Relaxed structures from a DFT study of interstitial vanadium (V, which isn't a vacancy) in SiGe (F-43m)

They can include metastable forms and reference structures, such as a clean host or a free molecule. Learned potentials proposed many of the starting structures, and made any amorphous part.

A periodic cell (Ge128Si128V, charge +2, net moment 3 μB), relaxed in HSE06:
257
Lattice="-11.1025 11.1025 11.1025 11.1025 -11.1025 11.1025 11.1025 11.1025 -11.1025" pbc="T T T"
Si 9.726 9.696 -9.696
Ge 8.338 8.315 -8.315
Si 9.725 6.928 -6.928
Si 6.957 9.696 -6.928
Ge 13.873 5.561 -5.561
Ge 8.324 5.549 -5.549
Ge 5.548 8.326 -5.541
Ge 11.104 8.329 -5.549
Ge 8.327 11.105 -5.541
Ge 5.553 13.879 -5.541
Si 4.166 4.16 -4.159
Si 9.711 4.161 -4.161
Si 15.278 4.183 -4.183
Si 6.942 6.937 -4.159
Si 12.492 6.942 -4.161
Si 4.164 9.715 -4.155
Si 9.716 9.711 -4.159
Si 6.938 12.489 -4.155
Si 4.159 15.268 -4.159
Ge 2.778 2.774 -2.773
Ge 8.322 2.776 -2.776
Ge 13.819 2.834 -2.834
Ge 5.55 5.551 -2.774
Ge 11.092 5.561 -2.78
Ge 2.774 8.326 -2.771
Ge 8.324 8.329 -2.773
Ge 5.551 11.102 -2.769
Ge 2.777 13.876 -2.773
Si 15.201 1.452 -1.452
Si 4.166 1.388 -1.387
Si 9.706 1.387 -1.387
Si 1.392 4.165 -1.391
Si 6.938 4.164 -1.387
Si 12.47 4.183 -1.375
Si 4.164 6.939 -1.387
Si 9.71 6.943 -1.384
Si 1.387 9.716 -1.387
Si 6.938 9.715 -1.385
Si 4.163 12.49 -1.385
Si 1.391 15.262 -1.384
Ge 2.781 0 0
Ge 8.32 0 0
Ge 13.834 0 0
V 16.653 0 0
Ge 19.472 0 0.001
Ge 0.009 2.776 0.003
Ge 5.551 2.776 0
Ge 11.092 2.776 -0.002
Ge 16.654 2.819 0.001
Ge 2.776 5.551 0.001
Ge 8.325 5.551 -0.001
Ge 13.877 5.561 -0.002
Ge -0.001 8.328 0.001
Ge 5.551 8.326 0
Ge 11.102 8.328 -0.001
Ge 2.774 11.102 0
Ge 8.327 11.102 0
Ge -0.001 13.877 -0.001
Ge 5.551 13.879 0
Ge 2.776 16.654 -0.001
Ge 0.01 19.429 -0.002
Si 4.166 -1.388 1.388
Si 9.706 -1.387 1.387
Si 1.395 1.387 1.387
Si 6.936 1.388 1.388
Si 12.478 1.406 1.406
Si -1.369 4.183 1.376
Si 4.163 4.164 1.387
Si 9.71 4.165 1.392
Si 15.247 4.175 1.406
Si 1.391 6.943 1.385
Si 6.938 6.939 1.387
Si 12.488 6.943 1.392
Si -1.388 9.715 1.387
Si 4.163 9.715 1.385
Si 9.714 9.715 1.387
Si 1.387 12.489 1.387
Si 6.938 12.49 1.385
Si -1.386 15.262 1.392
Si 4.164 15.266 1.387
Si 1.392 18.04 1.392
Si 15.201 -1.452 1.453
Si 18.106 1.452 1.453
Ge 2.778 -2.774 2.774
Ge 8.322 -2.776 2.776
Ge 13.819 -2.835 2.835
Ge 0.01 0.002 2.776
Ge 5.551 0 2.777
Ge 11.092 -0.003 2.776
Ge 16.654 0 2.819
Ge -2.717 2.835 2.835
Ge 2.779 2.776 2.777
Ge 8.324 2.774 2.774
Ge 13.866 2.787 2.787
Ge 0.01 5.561 2.781
Ge 5.551 5.551 2.774
Ge 11.1 5.553 2.774
Ge -2.776 8.331 2.777
Ge 2.777 8.329 2.773
Ge 8.327 8.326 2.772
Ge -0.001 11.103 2.774
Ge 5.551 11.102 2.77
Ge 2.774 13.879 2.772
Ge 8.324 13.876 2.773
Ge 0.002 16.651 2.774
Si 4.166 -4.16 4.16
Si 9.711 -4.162 4.162
Si 15.278 -4.183 4.183
Si 1.392 -1.391 4.166
Si 6.938 -1.387 4.164
Si 12.47 -1.375 4.183
Si -1.369 1.375 4.183
Si 4.163 1.387 4.164
Si 9.71 1.391 4.166
Si 15.247 1.406 4.175
Si -4.176 4.183 4.183
Si 1.39 4.162 4.162
Si 6.935 4.159 4.16
Si 12.479 4.174 4.174
Si -1.39 6.942 4.162
Si 4.159 6.937 4.159
Si 9.712 6.941 4.161
Si -4.165 9.715 4.164
Si 1.385 9.711 4.159
Si 6.938 9.715 4.156
Si -1.392 12.487 4.16
Si 4.164 12.489 4.156
Si -4.161 15.261 4.166
Si 1.389 15.264 4.161
Ge 8.324 -5.549 5.549
Ge 2.777 5.549 5.549
Ge 8.331 5.541 5.541
Ge -0.003 8.329 5.549
Ge 5.553 8.326 5.541
Ge 11.112 8.322 5.541
Ge 2.774 11.105 5.541
Ge 8.327 11.1 5.541
Ge -0.011 13.883 5.542
Ge 5.548 13.879 5.541
Ge 13.872 -5.561 5.562
Ge 5.55 -2.774 5.551
Ge 11.092 -2.781 5.562
Ge 2.776 0.001 5.552
Ge 8.325 -0.001 5.552
Ge 13.877 -0.002 5.562
Ge 0.009 2.781 5.562
Ge 5.551 2.774 5.551
Ge 11.1 2.774 5.554
Ge -2.771 5.561 5.562
Ge 13.88 5.553 5.554
Ge -5.551 8.328 5.552
Ge -2.778 11.103 5.551
Ge -5.553 13.877 5.552
Si 9.725 -6.929 6.929
Si 6.942 -4.159 6.937
Si 12.492 -4.162 6.942
Si 4.164 -1.387 6.939
Si 9.71 -1.384 6.943
Si 1.391 1.384 6.943
Si 6.938 1.387 6.939
Si 12.488 1.391 6.944
Si -1.39 4.162 6.942
Si 4.159 4.159 6.937
Si 9.712 4.161 6.941
Si -4.167 6.943 6.943
Si 1.377 6.929 6.929
Si 6.926 6.919 6.92
Si 12.492 6.941 6.941
Si -6.939 9.716 6.939
Si -1.393 9.711 6.937
Si 4.145 9.697 6.928
Si 9.734 9.727 6.92
Si -4.165 12.489 6.939
Si 1.368 12.478 6.92
Si 6.957 12.508 6.928
Ge 8.338 -8.316 8.316
Ge 5.548 -5.541 8.327
Ge 11.104 -5.549 8.329
Ge 2.774 -2.772 8.327
Ge 8.324 -2.773 8.329
Ge -0.001 0.001 8.329
Ge 5.551 0 8.326
Ge 11.102 -0.001 8.329
Ge -2.776 2.776 8.331
Ge 2.777 2.773 8.329
Ge 8.327 2.772 8.327
Ge -0.003 5.549 8.329
Ge 5.553 5.541 8.327
Ge 11.112 5.541 8.322
Ge -5.551 5.551 8.329
Ge -8.324 8.326 8.327
Ge -2.779 8.329 8.329
Ge 2.764 8.316 8.316
Ge 8.386 8.268 8.268
Ge -5.552 11.102 8.326
Ge -0.011 11.105 8.327
Ge 5.551 11.102 8.284
Si 9.725 -9.697 9.697
Si 6.957 -6.928 9.697
Si 4.164 -4.156 9.716
Si 9.716 -4.159 9.711
Si 1.387 -1.387 9.716
Si 6.938 -1.385 9.715
Si -1.388 1.387 9.716
Si 4.163 1.385 9.715
Si 9.714 1.387 9.716
Si -4.165 4.164 9.716
Si 1.385 4.159 9.711
Si 6.938 4.155 9.716
Si -6.939 6.939 9.716
Si -1.393 6.937 9.712
Si 4.145 6.928 9.697
Si 9.734 6.919 9.727
Si 7.003 9.65 9.65
Si -9.707 9.715 9.716
Si -4.167 9.715 9.715
Si 1.376 9.697 9.697
Ge 8.327 -5.541 11.105
Ge 5.551 -2.77 11.103
Ge 2.774 0 11.103
Ge 8.327 0 11.103
Ge -0.001 2.774 11.104
Ge 5.551 2.77 11.103
Ge 2.774 5.541 11.105
Ge 8.327 5.541 11.1
Ge -2.778 5.551 11.104
Ge -5.552 8.326 11.103
Ge -0.011 8.326 11.105
Ge 5.551 8.283 11.103
Si 6.938 -4.155 12.49
Si 4.163 -1.385 12.491
Si 1.387 1.387 12.49
Si 6.938 1.385 12.491
Si -1.392 4.16 12.487
Si 4.164 4.155 12.49
Si -4.165 6.939 12.49
Si 1.368 6.919 12.478
Si 6.957 6.928 12.509
Ge 5.553 -5.541 13.879
Ge 2.777 -2.773 13.876
Ge -0.001 -0.001 13.877
Ge 5.551 0 13.879
Ge 2.774 2.772 13.879
Ge 8.324 2.773 13.876
Ge -0.011 5.541 13.883
Ge 5.548 5.541 13.879
Ge -5.553 5.551 13.877
Si 4.159 -4.159 15.268
Si 1.391 -1.384 15.262
Si -1.386 1.391 15.262
Si 4.164 1.387 15.267
Si -4.161 4.165 15.262
Si 1.389 4.161 15.264
Ge 2.776 -0.001 16.654
Ge 0.002 2.774 16.652
Si 1.392 1.391 18.04
Ge 0.01 -0.003 19.429

A periodic cell (Ge128Si128V, charge +1, net moment 2 μB), relaxed in r2SCAN:
257
Lattice="-11.0935 11.0935 11.0935 11.0935 -11.0935 11.0935 11.0935 11.0935 -11.0935" pbc="T T T"
Si 9.722 9.688 -9.689
Ge 8.33 8.312 -8.31
Si 9.714 6.926 -6.925
Si 6.951 9.688 -6.917
Si 9.709 12.469 -6.93
Ge 13.864 5.552 -5.552
Ge 8.319 5.545 -5.544
Ge 5.549 8.316 -5.536
Ge 11.096 8.321 -5.543
Ge 8.323 11.092 -5.537
Ge 5.545 13.87 -5.537
Si 4.163 4.158 -4.158
Si 9.705 4.158 -4.158
Si 15.263 4.172 -4.171
Si 6.935 6.928 -4.152
Si 12.482 6.935 -4.157
Si 4.161 9.708 -4.156
Si 9.71 9.704 -4.153
Si 6.932 12.479 -4.156
Si 4.157 15.256 -4.153
Ge 2.776 2.773 -2.774
Ge 8.319 2.773 -2.772
Ge 5.547 5.544 -2.769
Ge 11.088 5.552 -2.775
Ge 2.774 8.321 -2.771
Ge 8.319 8.319 -2.77
Ge 5.546 11.093 -2.769
Ge 2.773 13.866 -2.77
Si 4.161 1.387 -1.386
Si 9.704 1.385 -1.385
Si 15.22 1.47 -1.42
Si 1.392 4.163 -1.39
Si 6.933 4.158 -1.383
Si 12.468 4.172 -1.376
Si 4.161 6.934 -1.386
Si 9.704 6.935 -1.383
Si 1.387 9.708 -1.386
Si 6.934 9.707 -1.384
Si 4.16 12.48 -1.384
Si 1.388 15.251 -1.383
Ge 2.776 0 0
V 16.654 0.013 0.014
Ge 0.008 2.776 -0.001
Ge 5.546 2.773 0.002
Ge 11.091 2.771 0.001
Ge 16.625 2.849 -0.015
Ge 2.775 5.548 0.001
Ge 8.32 5.545 0.002
Ge 13.863 5.556 0.003
Ge 0.001 8.322 0.001
Ge 5.547 8.32 0.001
Ge 11.091 8.324 0.001
Ge 2.773 11.094 0.001
Ge 8.32 11.095 0.001
Ge -0.002 13.867 0.002
Ge 5.548 13.867 0.001
Ge 2.777 16.638 0.001
Ge 0.009 19.41 0.003
Si 4.161 -1.386 1.388
Si 9.704 -1.385 1.386
Si 1.39 1.386 1.386
Si 6.932 1.385 1.385
Si 12.485 1.395 1.395
Si 18.04 1.401 1.403
Si 4.16 4.161 1.388
Si 9.706 4.16 1.39
Si 15.235 4.175 1.404
Si 1.384 6.932 1.385
Si 6.933 6.933 1.388
Si 12.475 6.94 1.389
Si -1.387 9.707 1.387
Si 4.158 9.705 1.386
Si 9.705 9.709 1.388
Si 1.386 12.48 1.388
Si 6.931 12.478 1.386
Si -1.388 15.253 1.39
Si 4.162 15.252 1.388
Si 1.393 18.022 1.389
Si 15.221 -1.419 1.47
Ge 2.776 -2.774 2.773
Ge 8.319 -2.772 2.773
Ge 0.008 -0.002 2.777
Ge 5.546 0.001 2.774
Ge 11.091 0.001 2.771
Ge -2.762 2.785 2.786
Ge 2.774 2.773 2.774
Ge 8.318 2.77 2.771
Ge 13.859 2.783 2.784
Ge -0.001 5.546 2.774
Ge 5.546 5.547 2.774
Ge 11.091 5.549 2.774
Ge -2.774 8.321 2.774
Ge 2.771 8.318 2.771
Ge 8.319 8.321 2.773
Ge 0 11.093 2.774
Ge 5.544 11.092 2.771
Ge 2.774 13.866 2.773
Ge 8.317 13.864 2.773
Ge 0.002 16.638 2.774
Ge 16.626 -0.015 2.852
Si 4.163 -4.158 4.158
Si 9.705 -4.158 4.158
Si 15.263 -4.171 4.172
Si 1.393 -1.39 4.164
Si 6.933 -1.384 4.159
Si 12.469 -1.376 4.172
Si 4.16 1.387 4.161
Si 9.706 1.39 4.16
Si 15.234 1.404 4.177
Si 1.385 4.158 4.158
Si 6.931 4.155 4.156
Si 12.473 4.168 4.169
Si 18.015 4.163 4.164
Si -1.39 6.932 4.158
Si 4.156 6.933 4.159
Si 9.704 6.935 4.159
Si -4.16 9.707 4.161
Si 1.385 9.703 4.159
Si 6.932 9.708 4.158
Si -1.392 12.478 4.156
Si 4.161 12.479 4.158
Si -4.158 15.253 4.16
Si 1.388 15.252 4.16
Ge 8.319 -5.544 5.545
Ge 5.547 -2.769 5.545
Ge 2.775 0 5.549
Ge 8.32 0.001 5.546
Ge -0.001 2.774 5.546
Ge 5.546 2.774 5.548
Ge 11.091 2.773 5.55
Ge -2.774 5.546 5.547
Ge 2.772 5.544 5.545
Ge 8.322 5.538 5.539
Ge -5.547 8.322 5.548
Ge -0.003 8.319 5.545
Ge 5.545 8.322 5.542
Ge 11.099 8.318 5.542
Ge -2.774 11.094 5.547
Ge 2.775 11.092 5.542
Ge 8.317 11.094 5.545
Ge -5.546 13.868 5.546
Ge -0.009 13.869 5.538
Ge 5.547 13.864 5.545
Ge 13.864 -5.552 5.552
Ge 11.088 -2.775 5.552
Ge 13.862 0.002 5.557
Ge 13.868 5.549 5.55
Si 9.714 -6.925 6.927
Si 6.935 -4.153 6.928
Si 12.482 -4.158 6.935
Si 4.161 -1.386 6.935
Si 9.704 -1.383 6.936
Si 1.384 1.384 6.932
Si 6.933 1.387 6.934
Si 12.474 1.389 6.941
Si -1.39 4.157 6.933
Si 4.156 4.158 6.933
Si 9.704 4.159 6.936
Si -4.163 6.931 6.932
Si 1.379 6.927 6.927
Si 6.92 6.916 6.916
Si 12.481 6.935 6.936
Si -6.933 9.708 6.935
Si -1.389 9.703 6.933
Si 4.15 9.697 6.936
Si 9.719 9.717 6.922
Si -4.16 12.48 6.933
Si 1.368 12.467 6.916
Si 6.942 12.489 6.939
Ge 8.329 -8.31 8.312
Ge 5.548 -5.537 8.316
Ge 11.096 -5.544 8.322
Ge 2.774 -2.772 8.322
Ge 8.319 -2.77 8.32
Ge 0.001 0 8.323
Ge 5.547 0 8.321
Ge 11.09 0 8.325
Ge -2.774 2.773 8.322
Ge 2.771 2.771 8.318
Ge 8.319 2.772 8.321
Ge -5.547 5.548 8.323
Ge -0.003 5.544 8.319
Ge 5.545 5.542 8.323
Ge 11.098 5.541 8.318
Ge -8.319 8.321 8.321
Ge -2.777 8.318 8.318
Ge 2.765 8.313 8.313
Ge 8.355 8.276 8.276
Ge -5.547 11.094 8.32
Ge -0.006 11.092 8.322
Ge 5.543 11.09 8.314
Ge 2.728 13.902 8.276
Si 9.722 -9.69 9.688
Si 6.95 -6.918 9.688
Si 4.161 -4.157 9.708
Si 9.709 -4.154 9.704
Si 1.387 -1.386 9.709
Si 6.934 -1.385 9.708
Si -1.387 1.387 9.708
Si 4.158 1.386 9.705
Si 9.705 1.387 9.71
Si -4.16 4.16 9.707
Si 1.385 4.158 9.703
Si 6.932 4.158 9.709
Si -6.933 6.934 9.709
Si -1.389 6.933 9.703
Si 4.15 6.936 9.698
Si 9.719 6.922 9.717
Si -9.704 9.708 9.708
Si -4.162 9.705 9.705
Si 1.388 9.698 9.697
Si 7.016 9.673 9.673
Ge 8.323 -5.538 11.092
Ge 5.547 -2.77 11.094
Ge 2.773 0 11.095
Ge 8.32 0 11.095
Ge 0 2.774 11.094
Ge 5.544 2.771 11.092
Ge -2.774 5.547 11.094
Ge 2.775 5.542 11.092
Ge 8.317 5.545 11.095
Ge -5.547 8.32 11.095
Ge -0.005 8.322 11.092
Ge 5.543 8.313 11.09
Ge -2.777 11.092 11.092
Ge 2.766 11.09 11.09
Ge 8.395 11.079 11.079
Si 9.71 -6.93 12.469
Si 6.932 -4.157 12.479
Si 4.16 -1.385 12.481
Si 1.386 1.387 12.48
Si 6.931 1.386 12.479
Si -1.392 4.155 12.479
Si 4.161 4.158 12.479
Si -4.16 6.933 12.48
Si 1.369 6.916 12.467
Si 6.941 6.939 12.489
Ge 5.545 -5.538 13.87
Ge 2.773 -2.771 13.866
Ge -0.001 0.001 13.868
Ge 5.548 0 13.867
Ge 2.774 2.773 13.867
Ge 8.317 2.772 13.864
Ge -5.546 5.546 13.868
Ge -0.009 5.538 13.869
Ge 5.547 5.545 13.865
Ge 2.729 8.276 13.902
Si 4.157 -4.154 15.257
Si 1.388 -1.383 15.252
Si -1.387 1.389 15.253
Si 4.162 1.387 15.252
Si -4.158 4.16 15.253
Si 1.388 4.159 15.252
Ge 2.777 0 16.638
Ge 0.002 2.773 16.638
Si 1.393 1.389 18.022
Ge 0.01 0.002 19.41

A periodic cell (Ge128Si128V, charge +1, net moment 2 μB), relaxed in HSE06:
257
Lattice="-11.1025 11.1025 11.1025 11.1025 -11.1025 11.1025 11.1025 11.1025 -11.1025" pbc="T T T"
Si 9.73 9.696 -9.697
Ge 8.335 8.32 -8.318
Si 9.722 6.933 -6.931
Si 6.956 9.696 -6.922
Si 9.718 12.479 -6.935
Ge 13.876 5.558 -5.557
Ge 8.326 5.55 -5.549
Ge 5.552 8.323 -5.541
Ge 11.105 8.329 -5.548
Ge 8.329 11.101 -5.541
Ge 5.549 13.881 -5.541
Si 4.166 4.161 -4.16
Si 9.713 4.162 -4.162
Si 15.275 4.176 -4.176
Si 6.94 6.934 -4.156
Si 12.492 6.941 -4.161
Si 4.164 9.716 -4.159
Si 9.717 9.712 -4.157
Si 6.938 12.49 -4.159
Si 4.16 15.269 -4.157
Ge 2.778 2.774 -2.775
Ge 8.326 2.776 -2.775
Ge 5.551 5.549 -2.771
Ge 11.096 5.558 -2.777
Ge 2.776 8.328 -2.773
Ge 8.325 8.327 -2.772
Ge 5.551 11.103 -2.772
Ge 2.775 13.877 -2.772
Si 4.165 1.388 -1.387
Si 9.712 1.387 -1.386
Si 15.227 1.477 -1.427
Si 1.394 4.167 -1.39
Si 6.939 4.162 -1.385
Si 12.477 4.176 -1.378
Si 4.165 6.94 -1.387
Si 9.712 6.942 -1.384
Si 1.388 9.717 -1.387
Si 6.939 9.716 -1.385
Si 4.164 12.491 -1.385
Si 1.39 15.263 -1.384
Ge 2.779 0 0
V 16.676 0.023 0.024
Ge 0.009 2.779 -0.001
Ge 5.551 2.776 0.002
Ge 11.1 2.773 0.001
Ge 16.635 2.853 -0.019
Ge 2.778 5.553 0.001
Ge 8.327 5.55 0.002
Ge 13.874 5.561 0.002
Ge 0.001 8.329 0.001
Ge 5.552 8.327 0.001
Ge 11.099 8.331 0.001
Ge 2.775 11.104 0.001
Ge 8.327 11.104 0.001
Ge -0.001 13.879 0.002
Ge 5.552 13.879 0.001
Ge 2.779 16.651 0.001
Ge 0.01 19.426 0.002
Si 4.165 -1.387 1.389
Si 9.712 -1.386 1.387
Si 1.391 1.387 1.387
Si 6.938 1.386 1.386
Si 12.496 1.395 1.396
Si 18.056 1.403 1.404
Si 4.163 4.165 1.389
Si 9.714 4.163 1.39
Si 15.247 4.18 1.405
Si 1.386 6.937 1.386
Si 6.939 6.939 1.389
Si 12.485 6.946 1.39
Si -1.387 9.715 1.389
Si 4.161 9.713 1.387
Si 9.713 9.718 1.389
Si 1.387 12.491 1.389
Si 6.937 12.488 1.387
Si -1.389 15.266 1.39
Si 4.166 15.265 1.389
Si 1.394 18.037 1.39
Si 15.227 -1.426 1.477
Ge 2.778 -2.775 2.774
Ge 8.326 -2.775 2.776
Ge 0.009 -0.002 2.779
Ge 5.551 0.002 2.776
Ge 11.1 0.001 2.773
Ge -2.762 2.79 2.79
Ge 2.777 2.776 2.776
Ge 8.326 2.772 2.772
Ge 13.87 2.784 2.785
Ge -0.001 5.551 2.776
Ge 5.551 5.552 2.777
Ge 11.101 5.554 2.775
Ge -2.776 8.329 2.776
Ge 2.773 8.325 2.773
Ge 8.326 8.328 2.775
Ge 0 11.103 2.777
Ge 5.549 11.101 2.773
Ge 2.776 13.878 2.775
Ge 8.323 13.875 2.775
Ge 0.002 16.653 2.775
Ge 16.635 -0.019 2.854
Si 4.166 -4.161 4.161
Si 9.713 -4.162 4.162
Si 15.275 -4.176 4.177
Si 1.394 -1.391 4.167
Si 6.939 -1.385 4.162
Si 12.477 -1.379 4.177
Si 4.163 1.389 4.165
Si 9.714 1.39 4.163
Si 15.247 1.405 4.18
Si 1.386 4.161 4.161
Si 6.937 4.158 4.158
Si 12.484 4.171 4.171
Si 18.029 4.167 4.167
Si -1.391 6.938 4.161
Si 4.159 6.939 4.163
Si 9.713 6.941 4.162
Si -4.163 9.715 4.165
Si 1.387 9.711 4.163
Si 6.938 9.716 4.161
Si -1.394 12.489 4.158
Si 4.164 12.489 4.161
Si -4.162 15.266 4.163
Si 1.389 15.265 4.162
Ge 5.551 -2.771 5.549
Ge 2.774 5.549 5.55
Ge 8.329 5.541 5.541
Ge -0.003 8.326 5.549
Ge 5.55 8.33 5.548
Ge 11.109 8.325 5.545
Ge 2.778 11.101 5.548
Ge 8.323 11.103 5.55
Ge -0.011 13.881 5.541
Ge 5.552 13.875 5.55
Ge 13.876 -5.557 5.558
Ge 8.326 -5.549 5.55
Ge 11.096 -2.778 5.558
Ge 2.778 0 5.553
Ge 8.327 0.001 5.551
Ge 13.874 0.001 5.562
Ge -0.001 2.776 5.551
Ge 5.551 2.776 5.552
Ge 11.101 2.775 5.554
Ge -2.776 5.551 5.551
Ge 13.879 5.554 5.554
Ge -5.551 8.33 5.553
Ge -2.775 11.103 5.552
Ge -5.551 13.879 5.551
Si 9.722 -6.932 6.933
Si 6.94 -4.156 6.934
Si 12.492 -4.161 6.941
Si 4.165 -1.387 6.94
Si 9.712 -1.384 6.942
Si 1.386 1.385 6.938
Si 6.939 1.389 6.939
Si 12.485 1.39 6.946
Si -1.391 4.161 6.938
Si 4.159 4.162 6.939
Si 9.713 4.162 6.941
Si -4.166 6.937 6.938
Si 1.381 6.933 6.933
Si 6.926 6.919 6.919
Si 12.491 6.941 6.941
Si -6.939 9.717 6.94
Si -1.389 9.711 6.939
Si 4.155 9.707 6.943
Si 9.727 9.724 6.927
Si -4.163 12.491 6.939
Si 1.367 12.478 6.919
Si 6.946 12.498 6.945
Ge 8.335 -8.318 8.32
Ge 5.552 -5.541 8.323
Ge 11.105 -5.549 8.329
Ge 2.776 -2.773 8.328
Ge 8.325 -2.773 8.327
Ge 0.001 0 8.33
Ge 5.552 0.001 8.327
Ge 11.099 0 8.331
Ge -2.776 2.776 8.329
Ge 2.773 2.773 8.325
Ge 8.326 2.775 8.328
Ge -0.003 5.549 8.326
Ge 5.55 5.547 8.33
Ge 11.109 5.545 8.325
Ge -5.551 5.553 8.33
Ge -8.325 8.328 8.328
Ge -2.779 8.325 8.325
Ge 2.769 8.32 8.32
Ge 8.365 8.276 8.277
Ge -5.551 11.104 8.327
Ge -0.004 11.101 8.33
Ge 5.549 11.1 8.324
Ge 2.725 13.917 8.277
Si 9.73 -9.698 9.696
Si 6.956 -6.923 9.696
Si 4.164 -4.16 9.716
Si 9.717 -4.157 9.712
Si 1.388 -1.387 9.717
Si 6.939 -1.386 9.716
Si -1.387 1.389 9.716
Si 4.161 1.387 9.713
Si 9.713 1.389 9.718
Si -4.163 4.165 9.716
Si 1.387 4.162 9.711
Si 6.938 4.161 9.716
Si -6.939 6.94 9.717
Si -1.389 6.939 9.711
Si 4.155 6.943 9.707
Si 9.727 6.927 9.724
Si -9.711 9.716 9.716
Si -4.165 9.713 9.713
Si 1.391 9.707 9.707
Si 7.027 9.676 9.676
Ge 8.329 -5.542 11.101
Ge 5.551 -2.772 11.103
Ge 2.775 0.001 11.104
Ge 8.327 0 11.104
Ge 0 2.776 11.103
Ge 5.549 2.773 11.101
Ge 2.778 5.547 11.102
Ge 8.323 5.55 11.104
Ge -2.775 5.552 11.103
Ge -5.551 8.327 11.104
Ge -0.004 8.33 11.102
Ge 5.549 8.324 11.1
Ge -2.779 11.101 11.101
Ge 2.772 11.101 11.101
Ge 8.404 11.084 11.084
Si 9.718 -6.935 12.479
Si 6.938 -4.159 12.49
Si 4.164 -1.386 12.491
Si 1.387 1.389 12.491
Si 6.937 1.387 12.489
Si -1.394 4.158 12.489
Si 4.164 4.161 12.49
Si -4.163 6.939 12.491
Si 1.367 6.919 12.478
Si 6.946 6.945 12.498
Ge 5.549 -5.542 13.882
Ge 2.775 -2.773 13.877
Ge -0.001 0.001 13.879
Ge 5.552 0 13.879
Ge 2.776 2.775 13.878
Ge 8.323 2.775 13.875
Ge -0.011 5.541 13.881
Ge 5.552 5.55 13.876
Ge -5.551 5.55 13.879
Ge 2.725 8.277 13.917
Si 4.16 -4.157 15.269
Si 1.39 -1.384 15.264
Si -1.389 1.39 15.266
Si 4.166 1.389 15.265
Si -4.162 4.163 15.266
Si 1.389 4.162 15.265
Ge 2.779 0 16.651
Ge 0.002 2.775 16.653
Si 1.394 1.39 18.037
Ge 0.01 0.001 19.426
